Relaxed crystal structures

YTe (P63/mmc), relaxed in r2SCAN+rVV10:
{"group": "P6_3/mmc", "cell": {"a": 4.241, "c": 7.526}, "sites": [["Y", "2a", 0, 0, 0], ["Te", "2c", "1/3", "2/3", 0.25]]}

YSbTe (P4/nmm), relaxed in LDA:
{"group": "P4/nmm", "origin": 2, "cell": {"a": 4.189, "c": 9.044}, "sites": [["Sb", "2a", 0.75, 0.25, 0], ["Y", "2c", 0.25, 0.25, 0.2744], ["Te", "2c", 0.25, 0.25, 0.6231]]}

YAsTe (P4/nmm), relaxed in r2SCAN+rVV10:
{"group": "P4/nmm", "origin": 2, "cell": {"a": 4.054, "c": 9.089}, "sites": [["As", "2a", 0.75, 0.25, 0], ["Y", "2c", 0.25, 0.25, 0.2524], ["Te", "2c", 0.25, 0.25, 0.627]]}

Y2HTe2 (P-6m2), relaxed in r2SCAN+rVV10:
{"group": "P-6m2", "cell": {"a": 4.037, "c": 8.261}, "sites": [["Y", "1a", 0, 0, 0], ["Y", "1b", 0, 0, 0.5], ["Te", "2h", "1/3", "2/3", 0.256], ["H", "1e", "2/3", "1/3", 0]]}

YIn3Te4 (Pm-3m), relaxed in r2SCAN+rVV10:
{"group": "Pm-3m", "cell": {"a": 6.263}, "sites": [["Y", "1a", 0, 0, 0], ["In", "3c", 0, 0.5, 0.5], ["Te", "3d", 0.5, 0, 0], ["Te", "1b", 0.5, 0.5, 0.5]]}

Y2AsTe3 (P-4m2), relaxed in r2SCAN+rVV10:
{"group": "P-4m2", "cell": {"a": 4.21, "c": 9.039}, "sites": [["As", "1a", 0, 0, 0], ["Te", "1b", 0.5, 0.5, 0], ["Y", "2g", 0, 0.5, 0.2659], ["Te", "2g", 0, 0.5, 0.6256]]}

Y3H2Te3 (R-3m), relaxed in r2SCAN+rVV10:
{"group": "R-3m", "cell": {"a": 4.02, "c": 37.558}, "sites": [["Y", "3b", 0, 0, 0.5], ["Y", "6c", 0, 0, 0.2765], ["H", "6c", 0, 0, 0.3902], ["Te", "3a", 0, 0, 0], ["Te", "6c", 0, 0, 0.1136]]}

Y3Te4 (Pm-3m), relaxed in r2SCAN+rVV10:
{"group": "Pm-3m", "cell": {"a": 6.102}, "sites": [["Y", "3c", 0, 0.5, 0.5], ["Te", "3d", 0.5, 0, 0], ["Te", "1b", 0.5, 0.5, 0.5]]}

YTe2Se (Cmcm), relaxed in r2SCAN+rVV10:
{"group": "Cmcm", "cell": {"a": 4.181, "b": 24.848, "c": 4.287}, "sites": [["Y", "4c", 0, 0.1787, 0.25], ["Se", "4c", 0, 0.2942, 0.25], ["Te", "4c", 0, 0.5752, 0.25], ["Te", "4c", 0, 0.9248, 0.25]]}

Y2HTe2 (P-6m2), relaxed in LDA:
{"group": "P-6m2", "cell": {"a": 3.959, "c": 8.076}, "sites": [["Y", "1a", 0, 0, 0], ["Y", "1b", 0, 0, 0.5], ["Te", "2h", "1/3", "2/3", 0.2566], ["H", "1e", "2/3", "1/3", 0]]}
